Relaxed crystal structures

Fe2SnBr8 (C2/m), relaxed in r2SCAN+U+rVV10:
{"group": "C2/m", "cell": {"a": 13.92, "b": 7.872, "c": 6.643, "beta": 96.51}, "sites": [["Fe", "4i", 0.1843, 0, 0.6295], ["Sn", "2a", 0, 0, 0], ["Br", "4i", 0.1818, 0, 0.2721], ["Br", "4i", 0.3442, 0, 0.7651], ["Br", "8j", 0.0956, 0.2349, 0.7407]]}

Fe2OBr4 (P-1), relaxed in r2SCAN+U+rVV10:
{"group": "P-1", "cell": {"a": 5.941, "b": 6.583, "c": 5.892, "alpha": 79.44, "beta": 72.16, "gamma": 65.41}, "sites": [["Fe", "2i", 0.8155, 1.0014, 0.3165], ["O", "1b", 0, 0, 0.5], ["Br", "2i", 0.6228, 0.7176, 0.4589], ["Br", "2i", 0.1768, 0.7167, 1.0217]]}

Fe2OBr4 (C2/m), relaxed in r2SCAN+U+rVV10:
{"group": "C2/m", "cell": {"a": 10.337, "b": 7.204, "c": 5.955, "beta": 107.61}, "sites": [["Fe", "4i", 0.0855, 0, 0.2863], ["O", "2c", 0, 0, 0.5], ["Br", "4i", 0.3199, 0, 0.419], ["Br", "4g", 0, 0.2512, 0]]}

Fe3O2Br5 (Imm2), relaxed in r2SCAN+U+rVV10:
{"group": "Imm2", "cell": {"a": 12.368, "b": 3.568, "c": 11.828}, "sites": [["Fe", "2a", 0, 0, 0.5], ["Fe", "4c", 0.2267, 0, 0.3213], ["O", "4c", 0.1204, 0, 0.4201], ["Br", "2b", 0, 0.5, 0.6423], ["Br", "4c", 0.1462, 0, 0.8967], ["Br", "4c", 0.3237, 0, 0.6779]]}

Fe3S2Br5 (Imm2), relaxed in r2SCAN+U+rVV10:
{"group": "Imm2", "cell": {"a": 13.74, "b": 3.558, "c": 12.409}, "sites": [["Fe", "2a", 0, 0, 0.5], ["Fe", "4c", 0.2723, 0, 0.4678], ["S", "4c", 0.1273, 0, 0.3956], ["Br", "2b", 0, 0.5, 0.6342], ["Br", "4c", 0.2237, 0, 0.1135], ["Br", "4c", 0.1406, 0, 0.8572]]}

Fe3O2Br5 (Pmn21), relaxed in r2SCAN+U+rVV10:
{"group": "Pmn2_1", "cell": {"a": 3.566, "b": 12.218, "c": 11.649}, "sites": [["Fe", "2a", 0, 0.5816, 0], ["Fe", "2a", 0, 0.0231, 0.08], ["Fe", "2a", 0, 0.7776, 0.2203], ["O", "2a", 0, 0.6881, 0.1013], ["O", "2a", 0, 0.9174, 0.1828], ["Br", "2a", 0, 0.3683, 0.3544], ["Br", "2a", 0, 0.0383, 0.4387], ["Br", "2a", 0, 0.5467, 0.5781], ["Br", "2a", 0, 0.8455, 0.6515], ["Br", "2a", 0, 0.2681, 0.8568]]}

Fe3O2Br5 (C2), relaxed in r2SCAN+U+rVV10:
{"group": "C2", "cell": {"a": 12.204, "b": 12.585, "c": 3.803, "beta": 99.06}, "sites": [["Fe", "2a", 0, 0, 0], ["Fe", "4c", 0.2378, 0.8386, 0.0795], ["O", "4c", 0.1238, 0.9247, 0.0456], ["Br", "2b", 0, 0.1237, 0.5], ["Br", "4c", 0.1409, 0.3863, 0.3584], ["Br", "4c", 0.194, 0.6618, 0.0024]]}

Fe3O2Br5 (Imm2), relaxed in PBE+U:
{"group": "Imm2", "cell": {"a": 13.362, "b": 3.609, "c": 13.454}, "sites": [["Fe", "2a", 0, 0, 0.5], ["Fe", "4c", 0.2161, 0, 0.3473], ["O", "4c", 0.113, 0, 0.4302], ["Br", "2b", 0, 0.5, 0.6254], ["Br", "4c", 0.1653, 0, 0.9152], ["Br", "4c", 0.3255, 0, 0.7181]]}

Fe2NBr3 (Immm), relaxed in r2SCAN+U+rVV10:
{"group": "Immm", "cell": {"a": 14.364, "b": 3.459, "c": 11.913}, "sites": [["Fe", "4e", 0.1164, 0, 0], ["Fe", "4f", 0.2971, 0.5, 0], ["N", "4f", 0.1711, 0.5, 0], ["Br", "4i", 0, 0, 0.1522], ["Br", "8m", 0.3453, 0, 0.1449]]}

Fe3NBr4 (P1), relaxed in r2SCAN+U+rVV10:
{"group": "P1", "cell": {"a": 3.623, "b": 7.527, "c": 13.651, "alpha": 97.53, "beta": 97.23, "gamma": 91.64}, "sites": [["Fe", "1a", 0, 0, 0], ["Fe", "1a", 0.0481, 0.5687, 0.0029], ["Fe", "1a", 0.3314, 0.6938, 0.5999], ["Fe", "1a", 0.4573, 0.7455, 0.8605], ["Fe", "1a", 0.7222, 0.8688, 0.4525], ["Fe", "1a", 0.7904, 0.4399, 0.4562], ["N", "1a", 0.0022, 0.7575, 0.9285], ["N", "1a", 0.8019, 0.6782, 0.5397], ["Br", "1a", 0.1655, 0.8701, 0.3287], ["Br", "1a", 0.2268, 0.3828, 0.3311], ["Br", "1a", 0.3921, 0.9558, 0.73], ["Br", "1a", 0.3936, 0.4838, 0.7219], ["Br", "1a", 0.5696, 0.0701, 0.1211], ["Br", "1a", 0.6072, 0.5736, 0.1226], ["Br", "1a", 0.8014, 0.1748, 0.5461], ["Br", "1a", 0.9819, 0.2747, 0.9072]]}
